Relaxed structures from a DFT study of interstitial H in amorphous Ga-Zn oxide (Ga:Zn = 1:1)

They can include metastable forms and reference structures, such as a clean host or a free molecule. Learned potentials proposed many of the starting structures, and made any amorphous part.

A periodic cell (Ga36HO90Zn36, charge +1), relaxed in r2SCAN:
163
Lattice="12.7133 0 0 0 12.7133 0 0 0 12.7133" pbc="T T T"
O 2.942 1.521 0.126
Zn 3.672 9.002 0.062
Zn 2.686 12.168 0.117
Ga 6.928 9.34 0.269
O 9.683 3.577 0.441
Ga 4.454 6.059 0.415
O 5.245 9.869 0.643
O 8.06 10.747 0.587
O 12.541 9.098 0.725
Ga 1.427 2.352 0.819
O 2.978 5.011 0.822
O 0.386 6.446 0.801
Zn 5.011 1.802 0.854
O 5.816 12.641 1.018
O 7.048 2.532 1.087
Zn 12.386 12.32 1.114
Ga 7.716 12.492 1.137
O 7.554 7.938 1.27
O 10.759 11.338 1.403
O 0.12 1.342 1.539
Ga 6.379 4.177 1.486
O 2.989 8.148 1.678
Zn 9.36 8.266 1.714
Zn 9.586 4.889 1.817
Zn 1.162 7.897 1.822
Ga 4.991 11.168 1.937
O 3.17 11.416 1.875
O 10.385 6.635 2.053
O 4.809 3.341 2.186
O 5.136 6.367 2.159
Ga 11.788 9.833 2.31
O 1.768 3.136 2.449
Ga 3.124 4.304 2.712
O 7.593 4.95 2.651
Zn 6.956 6.849 2.713
O 0.196 11.193 2.743
O 8.251 0.002 2.856
Ga 3.825 7.343 3.08
O 10.052 9.514 3.091
Zn 9.838 11.675 3.169
O 12.608 8.293 3.317
O 6.075 10.781 3.344
Ga 1.91 11.326 3.284
Zn 0.802 1.614 3.425
O 9.907 3.949 3.504
Ga 11.492 6.787 3.513
O 2.751 5.928 3.585
O 12.505 5.29 3.782
Ga 5.144 2.51 3.881
O 4.942 0.732 4
Zn 6.665 12.543 4.004
O 1.899 0.219 4.121
Ga 8.208 3.829 4.161
O 4.575 8.411 4.341
O 2.088 9.781 4.307
Ga 11.494 3.91 4.412
O 7.611 7.678 4.43
Zn 6.353 9.252 4.423
O 6.846 2.67 4.509
O 3.76 3.531 4.479
O 12.164 2.262 4.604
Zn 9.496 8.593 4.739
Zn 1.387 5.593 4.879
Zn 0.549 8.866 5.139
O 10.34 12.178 5.066
Zn 3.433 0.288 5.23
O 10.749 7.199 5.155
Ga 3.567 9.639 5.332
Zn 10.831 1.279 5.594
O 8.17 4.945 5.671
O 9.199 2.443 5.812
O 4.048 11.291 5.877
Ga 7.455 6.617 5.966
O 7.14 12.471 5.991
O 0.91 7.082 6.137
Zn 8.728 11.497 6.083
Zn 7.436 1.709 6.195
Ga 3.062 3.317 6.155
O 1.478 4.172 6.169
O 9.574 9.813 6.213
O 11.218 4.504 6.259
Zn 11.31 10.967 6.309
O 6.322 9.523 6.385
O 0.14 9.984 6.645
O 3.021 1.559 6.7
Ga 9.482 4.024 6.71
Zn 11.665 6.419 6.656
O 5.692 6.601 6.724
Zn 5.694 11.404 6.841
O 3.463 8.568 6.906
Zn 0.028 3.379 7.174
O 4.471 3.798 7.298
Ga 5.286 8.357 7.343
O 11.559 1.861 7.378
O 8.393 7.046 7.45
Ga 2.166 7.358 7.458
H 7.414 9.895 7.623
Zn 9.258 8.68 7.803
Ga 4.925 5.419 7.948
O 6.907 2.236 7.976
O 10.793 11.86 8.084
Zn 5.042 2.203 8.22
Zn 1.097 10.298 8.272
Zn 2.269 1.083 8.373
O 3.155 6.025 8.358
O 7.942 10.07 8.447
O 9.043 4.153 8.473
O 11.663 6.287 8.625
O 5.237 11.039 8.7
Ga 10.905 0.892 8.75
O 1.282 8.265 8.807
O 2.117 11.827 8.839
O 1.039 3.667 8.906
Zn 7.866 5.801 8.856
O 10.726 8.942 9.006
O 5.598 8.472 9.116
Ga 8.193 2.652 9.212
O 4.111 0.99 9.296
Ga 12.205 7.892 9.332
O 9.151 1.068 9.46
Ga 2.429 4.696 9.543
O 6.017 5.474 9.463
Ga 10.948 10.693 9.489
Ga 3.841 11.822 9.531
Ga 6.561 10.061 9.717
Ga 10.673 5.366 9.979
O 12.71 10.631 10.046
O 12.004 1.022 10.197
O 9.08 6.303 10.202
O 1.758 1.528 10.309
Ga 0.175 2.699 10.274
O 11.222 3.608 10.276
O 3.792 3.687 10.281
Zn 5.694 7.207 10.527
Zn 0.754 12.466 10.498
Zn 2.112 7.674 10.696
O 6.992 11.669 10.675
Ga 8.613 12.517 10.742
O 7.649 3.202 10.859
O 1.799 5.816 10.87
O 9.912 11.241 10.879
Ga 3.504 1.916 10.951
Zn 5.747 3.856 10.975
O 12.624 8.133 11.094
O 7.123 8.757 11.192
Zn 8.856 7.788 11.259
O 3.912 11.868 11.356
O 2.318 9.351 11.51
O 5.266 1.886 11.62
Zn 5.662 12.646 11.638
O 11.233 5.822 11.722
O 4.293 7.295 11.81
Ga 0.573 9.868 11.787
O 0.612 3.52 12.234
Zn 11.285 3.94 12.257
O 0.843 11.684 12.346
O 8.5 0.704 12.385
Ga 8.311 2.575 12.48
O 10.083 8.475 12.54
O 5.866 4.962 12.615
Ga 1.39 5.254 12.583
Ga 11.716 7.382 12.579
Zn 9.89 10.471 12.648

A periodic cell (Ga36HO90Zn36, charge +1), relaxed in HSE06:
163
Lattice="12.7133 0 0 0 12.7133 0 0 0 12.7133" pbc="T T T"
O 2.931 1.526 0.117
Zn 3.678 8.967 0.075
Zn 2.69 12.175 0.12
Ga 6.928 9.337 0.267
O 9.682 3.575 0.43
Ga 4.467 6.043 0.428
O 5.247 9.869 0.633
O 8.056 10.745 0.579
O 12.54 9.104 0.712
Ga 1.426 2.357 0.819
O 2.982 5.014 0.832
O 0.394 6.457 0.786
Zn 5.01 1.793 0.852
O 5.818 12.633 1.015
O 7.054 2.523 1.079
Zn 12.392 12.32 1.111
Ga 7.714 12.486 1.131
O 7.556 7.942 1.27
O 10.765 11.338 1.403
O 0.124 1.344 1.535
Ga 6.385 4.157 1.49
O 2.986 8.153 1.706
Zn 9.368 8.249 1.707
Zn 9.586 4.867 1.828
Zn 1.158 7.904 1.815
Ga 4.99 11.159 1.926
O 3.175 11.423 1.879
O 10.372 6.618 2.077
O 4.817 3.332 2.19
O 5.136 6.367 2.167
Ga 11.79 9.833 2.302
O 1.781 3.129 2.446
Ga 3.132 4.296 2.715
O 7.588 4.939 2.651
Zn 6.961 6.84 2.707
O 0.208 11.181 2.725
O 8.242 12.697 2.848
Ga 3.823 7.33 3.088
O 10.061 9.506 3.079
Zn 9.846 11.687 3.162
O 12.605 8.294 3.31
O 6.06 10.766 3.337
Ga 1.912 11.325 3.282
Zn 0.801 1.614 3.422
O 9.897 3.932 3.516
Ga 11.491 6.794 3.516
O 2.761 5.912 3.592
O 12.491 5.293 3.795
Ga 5.151 2.51 3.885
O 4.945 0.739 4
Zn 6.653 12.523 3.998
O 1.894 0.212 4.122
Ga 8.199 3.837 4.167
O 2.091 9.792 4.316
Ga 11.483 3.912 4.416
O 7.604 7.674 4.434
O 4.559 8.401 4.35
Zn 6.333 9.241 4.431
O 6.846 2.68 4.516
O 3.771 3.528 4.48
O 12.158 2.27 4.593
Zn 9.499 8.596 4.733
Zn 1.385 5.583 4.877
Zn 0.558 8.864 5.137
O 10.346 12.181 5.065
Zn 3.433 0.287 5.223
O 10.76 7.212 5.156
Ga 3.567 9.639 5.336
Zn 10.838 1.286 5.594
O 8.169 4.951 5.67
O 9.199 2.436 5.826
O 4.05 11.288 5.873
Ga 7.45 6.62 5.971
O 7.137 12.463 5.981
O 0.921 7.076 6.138
Zn 8.738 11.511 6.077
Zn 7.436 1.7 6.192
Ga 3.074 3.323 6.152
O 1.484 4.155 6.161
O 9.567 9.818 6.205
O 11.207 4.501 6.263
Zn 11.302 10.965 6.323
O 6.306 9.518 6.39
O 0.143 9.992 6.637
O 3.059 1.569 6.706
Ga 9.471 4.019 6.708
Zn 11.671 6.413 6.65
O 5.692 6.606 6.737
Zn 5.69 11.399 6.845
O 3.459 8.568 6.908
Zn 0.028 3.385 7.177
O 4.467 3.816 7.302
O 11.579 1.85 7.381
O 8.386 7.051 7.449
Ga 5.277 8.358 7.352
Ga 2.168 7.359 7.459
H 7.397 9.888 7.623
Zn 9.25 8.691 7.797
O 6.89 2.193 7.978
Ga 4.924 5.428 7.958
O 10.796 11.867 8.095
Zn 5.021 2.196 8.192
Zn 1.095 10.31 8.262
Zn 2.276 1.072 8.367
O 3.152 6.029 8.362
O 7.924 10.065 8.44
O 9.008 4.129 8.458
O 11.663 6.307 8.627
O 5.236 11.055 8.71
Ga 10.904 0.899 8.751
O 1.278 8.269 8.798
O 2.12 11.831 8.838
O 1.041 3.685 8.911
Zn 7.881 5.793 8.859
O 10.73 8.962 8.989
O 5.578 8.491 9.123
Ga 8.171 2.634 9.204
O 4.105 0.994 9.302
Ga 12.2 7.916 9.318
O 9.152 1.067 9.46
O 6.019 5.49 9.463
Ga 10.952 10.702 9.496
Ga 3.838 11.831 9.534
Ga 2.433 4.701 9.551
Ga 6.557 10.069 9.716
Ga 10.698 5.39 9.992
O 12.711 10.637 10.047
O 12.002 1.04 10.193
O 9.098 6.303 10.199
O 1.753 1.54 10.3
Ga 0.178 2.709 10.267
O 11.238 3.633 10.273
O 3.79 3.688 10.282
Zn 5.689 7.219 10.526
Zn 0.746 12.479 10.499
Zn 2.08 7.682 10.68
O 6.997 11.673 10.671
Ga 8.616 12.517 10.742
Ga 3.498 1.919 10.948
O 7.642 3.179 10.855
O 1.816 5.818 10.881
O 9.918 11.248 10.881
Zn 5.746 3.849 10.987
O 12.622 8.146 11.078
O 7.126 8.758 11.192
Zn 8.849 7.777 11.272
O 3.908 11.871 11.353
O 2.317 9.336 11.53
O 5.254 1.883 11.623
Zn 5.659 12.644 11.634
O 11.238 5.833 11.731
O 4.316 7.282 11.836
Ga 0.585 9.879 11.785
O 0.618 3.529 12.243
Zn 11.287 3.946 12.252
O 0.847 11.69 12.338
O 8.501 0.699 12.384
Ga 8.314 2.568 12.475
O 10.09 8.471 12.54
O 5.871 4.947 12.63
Ga 1.4 5.256 12.588
Ga 11.732 7.396 12.564
Zn 9.887 10.473 12.651

A periodic cell (Ga36HO90Zn36, net moment 1 μB), relaxed in r2SCAN:
163
Lattice="12.7133 0 0 0 12.7133 0 0 0 12.7133" pbc="T T T"
Zn 3.641 9.032 0.05
O 2.917 1.519 0.102
Zn 2.647 12.164 0.058
O 9.647 3.568 0.441
Ga 4.357 6.069 0.394
Ga 6.876 9.321 0.362
O 8.023 10.748 0.579
O 12.476 9.095 0.696
O 5.187 9.863 0.716
Zn 4.97 1.813 0.836
Ga 1.409 2.347 0.815
O 2.894 5.01 0.809
O 0.337 6.465 0.774
O 5.783 12.657 1.008
O 6.984 2.566 1.073
Zn 12.37 12.298 1.106
Ga 7.68 12.486 1.132
O 10.732 11.345 1.428
O 0.122 1.315 1.545
Ga 6.309 4.215 1.468
O 7.485 8.064 1.521
O 2.975 8.114 1.647
Zn 9.347 8.23 1.639
Zn 9.566 4.889 1.81
Zn 1.139 7.897 1.773
O 3.1 11.462 1.843
Ga 4.912 11.216 1.924
O 10.387 6.626 2.022
O 5.089 6.328 2.136
O 4.753 3.359 2.177
Ga 11.776 9.815 2.311
O 1.748 3.123 2.454
O 7.557 4.926 2.643
Ga 3.076 4.33 2.707
O 0.194 11.166 2.734
Zn 6.897 6.8 2.785
O 8.192 12.686 2.863
Ga 3.82 7.36 3.073
O 10.063 9.457 3.068
Zn 9.804 11.65 3.156
O 12.632 8.286 3.31
Ga 1.896 11.323 3.292
Zn 0.785 1.597 3.433
O 5.86 10.859 3.43
O 9.883 3.936 3.488
Ga 11.485 6.801 3.496
O 2.723 5.956 3.589
O 12.476 5.287 3.787
Ga 5.099 2.538 3.873
O 4.855 0.764 3.965
Zn 6.583 12.603 3.99
Ga 8.184 3.786 4.144
O 1.865 0.2 4.162
O 4.662 8.425 4.288
O 2.169 9.768 4.282
Ga 11.464 3.902 4.412
Zn 6.445 9.301 4.388
H 7.978 10.218 4.405
O 6.819 2.622 4.482
O 3.735 3.572 4.49
O 7.595 7.607 4.462
O 12.122 2.245 4.591
Zn 9.441 8.588 4.735
Zn 1.356 5.608 4.889
O 10.301 12.132 5.047
O 10.727 7.208 5.131
Zn 0.594 8.898 5.122
Zn 3.419 0.261 5.253
Ga 3.659 9.649 5.315
Zn 10.804 1.23 5.587
O 8.134 4.882 5.661
O 9.182 2.417 5.791
Zn 8.594 11.351 5.798
Ga 7.449 6.557 5.983
O 4.051 11.296 5.957
O 7.099 12.468 5.961
O 0.915 7.108 6.136
Zn 7.435 1.679 6.198
Ga 3.038 3.321 6.163
O 1.442 4.155 6.154
O 11.18 4.497 6.254
O 9.53 9.78 6.271
O 6.322 9.509 6.354
Zn 11.236 10.931 6.388
O 0.182 10.081 6.567
O 3.034 1.559 6.712
Ga 9.45 3.995 6.713
Zn 11.603 6.439 6.654
O 5.693 6.556 6.726
O 3.522 8.535 6.866
Zn 5.744 11.338 6.878
Zn 12.698 3.372 7.173
O 4.457 3.789 7.301
Ga 5.348 8.333 7.333
O 11.528 1.833 7.367
O 8.431 6.978 7.431
Ga 2.2 7.368 7.436
Zn 9.122 8.691 7.846
O 6.885 2.194 7.972
Ga 4.927 5.402 7.97
O 10.741 11.838 8.12
Zn 5.011 2.165 8.179
Zn 1.041 10.299 8.263
Zn 2.282 1.003 8.367
O 3.153 6.012 8.352
O 8.994 4.131 8.469
O 11.729 6.242 8.604
O 10.914 8.941 8.718
Ga 10.877 0.865 8.752
O 1.35 8.267 8.809
O 5.35 10.982 8.752
O 2.167 11.763 8.835
O 1.023 3.65 8.884
Zn 7.879 5.813 8.911
O 5.733 8.411 9.085
Ga 8.161 2.632 9.217
O 4.129 0.938 9.289
Ga 12.269 7.868 9.277
O 8.463 9.631 9.383
O 9.14 1.071 9.489
Ga 2.399 4.691 9.524
O 6.013 5.456 9.487
Ga 10.825 10.604 9.489
Ga 3.894 11.758 9.524
Ga 6.686 9.992 9.777
Ga 10.681 5.409 9.974
O 12.658 10.633 10.01
O 11.984 1.043 10.189
O 11.203 3.624 10.239
O 9.14 6.425 10.168
O 1.745 1.494 10.276
Ga 0.157 2.699 10.253
O 3.756 3.673 10.261
Zn 0.687 12.448 10.476
Zn 5.687 7.211 10.574
Zn 2.177 7.653 10.701
O 7.03 11.691 10.685
O 1.74 5.805 10.841
Zn 8.848 8.201 10.819
Ga 8.659 12.505 10.787
Ga 3.483 1.898 10.92
O 7.618 3.209 10.858
Zn 5.713 3.865 10.955
O 10.081 11.37 10.985
O 12.56 8.138 11.06
O 6.915 8.682 11.344
O 3.935 11.831 11.355
O 2.269 9.347 11.518
O 5.24 1.888 11.602
Zn 5.674 12.659 11.604
O 11.261 5.786 11.718
Ga 0.515 9.859 11.736
O 4.168 7.279 11.757
O 0.577 3.493 12.219
Zn 11.229 3.903 12.217
O 0.803 11.673 12.323
O 8.482 0.72 12.417
O 9.99 8.477 12.445
Ga 8.262 2.583 12.483
Ga 11.636 7.391 12.537
O 5.787 4.985 12.591
Ga 1.303 5.254 12.55
Zn 9.871 10.455 12.674

A periodic cell (Ga36HO90Zn36, net moment 1 μB), relaxed in HSE06:
163
Lattice="12.7133 0 0 0 12.7133 0 0 0 12.7133" pbc="T T T"
O 2.907 1.516 0.093
Zn 3.652 9.002 0.076
Zn 2.662 12.159 0.072
O 9.654 3.566 0.44
Ga 4.366 6.054 0.409
Ga 6.885 9.317 0.364
O 8.023 10.748 0.585
O 12.474 9.101 0.687
O 5.199 9.854 0.734
Zn 4.976 1.807 0.833
Ga 1.407 2.345 0.811
O 2.898 5.008 0.82
O 0.338 6.472 0.76
O 5.797 12.652 1.01
O 6.992 2.56 1.068
Zn 12.375 12.297 1.104
Ga 7.692 12.489 1.127
O 10.738 11.343 1.433
O 0.122 1.317 1.538
Ga 6.315 4.198 1.474
O 7.497 8.038 1.491
Zn 9.357 8.214 1.632
O 2.963 8.11 1.673
Zn 9.566 4.869 1.826
Zn 1.126 7.902 1.767
Ga 4.939 11.216 1.924
O 3.129 11.462 1.865
O 5.088 6.328 2.146
O 10.372 6.608 2.053
O 4.764 3.346 2.184
Ga 11.774 9.816 2.304
O 1.76 3.11 2.446
O 7.55 4.916 2.648
Ga 3.084 4.309 2.709
O 0.211 11.153 2.709
Zn 6.905 6.797 2.772
O 8.203 12.704 2.851
Ga 3.803 7.332 3.08
O 10.068 9.451 3.062
Zn 9.807 11.655 3.161
O 12.623 8.285 3.305
Ga 1.899 11.321 3.293
Zn 0.783 1.596 3.427
O 5.919 10.845 3.427
O 9.87 3.917 3.508
Ga 11.482 6.805 3.504
O 2.728 5.922 3.596
H 7.663 10.366 3.717
O 12.463 5.288 3.801
Ga 5.107 2.528 3.877
O 4.876 0.759 3.966
Zn 6.611 12.614 4.008
O 1.868 0.196 4.157
Ga 8.171 3.799 4.151
O 4.601 8.404 4.304
O 2.146 9.783 4.304
Ga 11.454 3.904 4.419
Zn 6.394 9.222 4.431
O 6.819 2.631 4.496
O 3.743 3.551 4.49
O 7.599 7.591 4.468
O 12.122 2.255 4.58
Zn 9.445 8.583 4.729
Zn 1.353 5.591 4.893
O 10.324 12.141 5.048
O 10.749 7.22 5.143
Zn 0.586 8.883 5.128
Zn 3.424 0.258 5.246
Ga 3.626 9.637 5.333
Zn 10.824 1.241 5.591
O 8.135 4.882 5.67
O 9.187 2.403 5.828
O 4.065 11.283 5.928
Zn 8.655 11.462 5.908
Ga 7.449 6.556 5.994
O 7.101 12.479 5.975
O 0.932 7.096 6.142
Zn 7.425 1.697 6.219
Ga 3.052 3.317 6.164
O 1.454 4.136 6.154
O 9.479 9.805 6.226
O 11.175 4.49 6.262
O 6.331 9.493 6.368
Zn 11.225 10.898 6.392
O 0.175 10.066 6.576
O 3.063 1.559 6.718
Ga 9.447 3.989 6.717
Zn 11.61 6.429 6.658
O 5.695 6.562 6.743
O 3.519 8.538 6.888
Zn 5.743 11.321 6.873
Zn 12.707 3.373 7.18
O 4.456 3.803 7.305
O 11.564 1.814 7.375
O 8.422 6.991 7.435
Ga 2.203 7.365 7.446
Ga 5.346 8.337 7.35
Zn 9.102 8.726 7.819
O 6.87 2.187 7.995
Ga 4.927 5.408 7.981
O 10.719 11.84 8.118
Zn 4.995 2.171 8.183
Zn 1.048 10.302 8.262
Zn 2.292 0.984 8.363
O 3.152 6.012 8.36
O 8.979 4.119 8.464
O 11.726 6.261 8.613
O 10.907 8.958 8.718
Ga 10.877 0.866 8.75
O 1.346 8.266 8.809
O 5.357 10.996 8.758
O 2.182 11.756 8.831
O 1.021 3.668 8.897
Zn 7.892 5.812 8.912
O 5.704 8.43 9.102
Ga 8.154 2.629 9.221
O 4.124 0.937 9.301
Ga 12.262 7.89 9.269
O 8.449 9.626 9.38
O 9.142 1.073 9.484
Ga 2.403 4.693 9.536
O 6.014 5.467 9.49
Ga 10.831 10.613 9.49
Ga 3.9 11.759 9.531
Ga 6.684 9.997 9.782
Ga 10.694 5.426 9.984
O 12.66 10.644 10.013
O 11.979 1.053 10.186
Ga 0.155 2.705 10.248
O 11.212 3.642 10.242
O 9.147 6.421 10.175
O 1.738 1.5 10.267
O 3.756 3.667 10.256
Zn 0.681 12.461 10.488
Zn 5.683 7.223 10.583
Zn 2.158 7.661 10.699
O 7.036 11.699 10.684
Zn 8.846 8.201 10.815
Ga 8.662 12.509 10.782
Ga 3.476 1.897 10.92
O 7.619 3.194 10.864
O 1.764 5.805 10.858
Zn 5.715 3.863 10.967
O 12.567 8.152 11.048
O 10.074 11.368 10.977
O 6.917 8.693 11.346
O 3.939 11.828 11.357
O 2.273 9.337 11.545
O 5.229 1.887 11.606
Zn 5.674 12.661 11.601
O 11.265 5.798 11.721
Ga 0.529 9.867 11.737
O 4.182 7.27 11.786
O 0.584 3.5 12.226
Zn 11.234 3.916 12.215
O 0.816 11.676 12.322
O 8.491 0.72 12.413
O 10.001 8.481 12.443
Ga 8.273 2.58 12.486
Ga 11.649 7.406 12.519
O 5.787 4.971 12.609
Ga 1.313 5.254 12.559
Zn 9.871 10.463 12.676

A periodic cell (Ga36HO90Zn36, charge -1), relaxed in r2SCAN:
163
Lattice="12.7133 0 0 0 12.7133 0 0 0 12.7133" pbc="T T T"
Zn 3.647 9.04 0.047
Zn 2.619 12.189 0.04
O 2.915 1.538 0.098
O 9.652 3.567 0.445
Ga 4.339 6.089 0.402
Ga 6.874 9.322 0.364
O 8.014 10.753 0.587
O 12.497 9.087 0.705
O 5.188 9.893 0.685
Zn 4.98 1.839 0.828
Ga 1.406 2.351 0.821
O 2.894 4.999 0.803
O 0.349 6.457 0.78
O 5.762 12.674 0.987
O 6.969 2.607 1.063
Zn 12.345 12.297 1.129
Ga 7.659 12.496 1.131
O 10.717 11.333 1.449
O 0.121 1.315 1.547
Ga 6.294 4.258 1.478
O 7.483 8.039 1.495
O 3.011 8.052 1.617
Zn 9.346 8.206 1.637
Zn 9.565 4.888 1.819
Zn 1.166 7.879 1.785
O 3.061 11.453 1.797
Ga 4.875 11.236 1.906
O 10.418 6.612 1.998
O 5.103 6.295 2.144
O 4.752 3.367 2.183
Ga 11.787 9.805 2.316
O 1.746 3.121 2.461
O 7.567 4.944 2.646
Ga 3.076 4.327 2.709
O 0.197 11.157 2.74
Zn 6.894 6.828 2.82
O 8.152 -0.001 2.852
O 10.105 9.392 3.05
Ga 3.841 7.347 3.087
Zn 9.711 11.576 3.168
O 12.672 8.269 3.318
Ga 1.905 11.317 3.28
Zn 0.781 1.589 3.44
O 5.695 10.864 3.45
O 9.882 3.931 3.495
Ga 11.496 6.803 3.492
O 2.71 5.958 3.576
O 12.478 5.276 3.781
Ga 5.106 2.552 3.886
O 4.851 0.789 3.99
Zn 6.548 12.537 4.003
O 1.876 0.195 4.144
Ga 8.181 3.807 4.151
O 4.706 8.385 4.287
O 2.215 9.765 4.264
H 8.046 10.32 4.255
Ga 11.463 3.899 4.419
Zn 6.538 9.364 4.381
O 6.817 2.658 4.503
O 3.74 3.595 4.495
O 7.628 7.593 4.473
O 12.122 2.24 4.6
Zn 9.458 8.596 4.755
Zn 1.352 5.613 4.888
O 10.298 12.115 5.035
O 10.734 7.181 5.125
Zn 0.634 8.915 5.122
Zn 3.421 0.249 5.256
Ga 3.736 9.658 5.275
Zn 10.794 1.2 5.577
Zn 8.539 11.246 5.647
O 8.153 4.887 5.678
O 9.192 2.41 5.806
Ga 7.465 6.566 5.993
O 4.028 11.296 6.002
O 7.085 12.467 5.971
O 0.92 7.111 6.136
Zn 7.451 1.645 6.189
Ga 3.032 3.32 6.161
O 1.441 4.166 6.159
O 11.189 4.491 6.261
O 9.569 9.752 6.305
O 6.302 9.514 6.356
Zn 11.203 10.913 6.392
O 0.175 10.076 6.568
O 2.974 1.56 6.689
Ga 9.458 3.987 6.721
Zn 11.612 6.441 6.654
O 5.701 6.548 6.731
O 3.527 8.532 6.843
Zn 5.748 11.348 6.887
Zn 12.702 3.356 7.163
O 4.45 3.779 7.307
Ga 5.346 8.331 7.327
O 11.536 1.819 7.365
Ga 2.211 7.379 7.428
O 8.424 6.981 7.459
Zn 9.123 8.707 7.853
O 6.91 2.225 7.969
Ga 4.929 5.397 7.966
O 10.785 11.828 8.148
Zn 5.046 2.178 8.197
O 3.155 6.011 8.344
Zn 1.036 10.305 8.252
Zn 2.269 1.015 8.357
O 9.023 4.14 8.484
O 11.732 6.24 8.608
Ga 10.884 0.857 8.754
O 1.358 8.266 8.81
O 10.892 8.911 8.812
O 5.339 10.98 8.766
O 2.15 11.775 8.837
O 1.018 3.651 8.884
Zn 7.876 5.813 8.921
O 5.717 8.405 9.087
Ga 8.18 2.64 9.223
O 4.123 0.95 9.262
Ga 12.284 7.858 9.298
O 8.448 9.632 9.397
O 9.147 1.071 9.495
Ga 2.398 4.694 9.516
O 6.009 5.447 9.489
Ga 10.835 10.599 9.514
Ga 3.882 11.77 9.511
Ga 6.672 9.986 9.781
Ga 10.672 5.406 9.969
O 12.67 10.622 10.024
O 11.984 1.046 10.199
O 11.201 3.622 10.245
O 9.128 6.408 10.199
O 1.744 1.495 10.274
Ga 0.156 2.7 10.256
O 3.751 3.676 10.256
Zn 0.683 12.444 10.473
Zn 5.689 7.206 10.576
Zn 2.182 7.663 10.705
O 7.026 11.695 10.688
O 1.746 5.807 10.836
Zn 8.858 8.206 10.809
Ga 8.656 12.505 10.791
Ga 3.482 1.899 10.912
O 7.624 3.22 10.859
Zn 5.711 3.874 10.96
O 10.078 11.373 11.001
O 12.603 8.121 11.079
O 6.91 8.679 11.347
O 3.91 11.878 11.339
O 2.281 9.367 11.516
O 5.239 1.898 11.587
Zn 5.666 12.66 11.602
O 11.279 5.789 11.708
O 4.16 7.284 11.747
Ga 0.524 9.86 11.749
O 0.574 3.493 12.22
Zn 11.228 3.912 12.218
O 0.776 11.683 12.329
O 8.465 0.731 12.415
O 10.002 8.476 12.44
Ga 8.257 2.595 12.488
Ga 1.306 5.252 12.543
Ga 11.648 7.387 12.549
O 5.771 5.005 12.586
Zn 9.867 10.452 12.69
